Relaxed structures: BiTeI on PtSe2

In the stack, the two sheets are strained by up to about 3% to share a cell.

The stack (Bi3I3Pt4Se8Te3), relaxed in r2SCAN+rVV10:
21
Lattice="7.4616 0 0 -3.7308 6.4619 0 0 0 24.0207" pbc="T T F"
Se 0.003 2.153 7.025
Se 3.731 2.154 7.026
Se -1.867 5.383 7.025
Se 1.863 5.387 7.025
Pt -0.001 0 8.327
Pt 3.73 0 8.329
Pt -1.863 3.23 8.328
Pt 1.865 3.232 8.328
Se 1.861 1.083 9.627
Se 5.591 1.072 9.631
Se 0.001 4.31 9.636
Se 3.739 4.306 9.621
I 2.805 0.163 13.207
I -0.929 2.33 13.202
I 2.785 4.479 13.215
Bi 0.309 0.17 15.312
Bi 4.041 2.324 15.312
Bi 0.311 4.478 15.303
Te 5.286 0.172 17.042
Te 1.555 2.321 17.042
Te -2.18 4.478 17.042
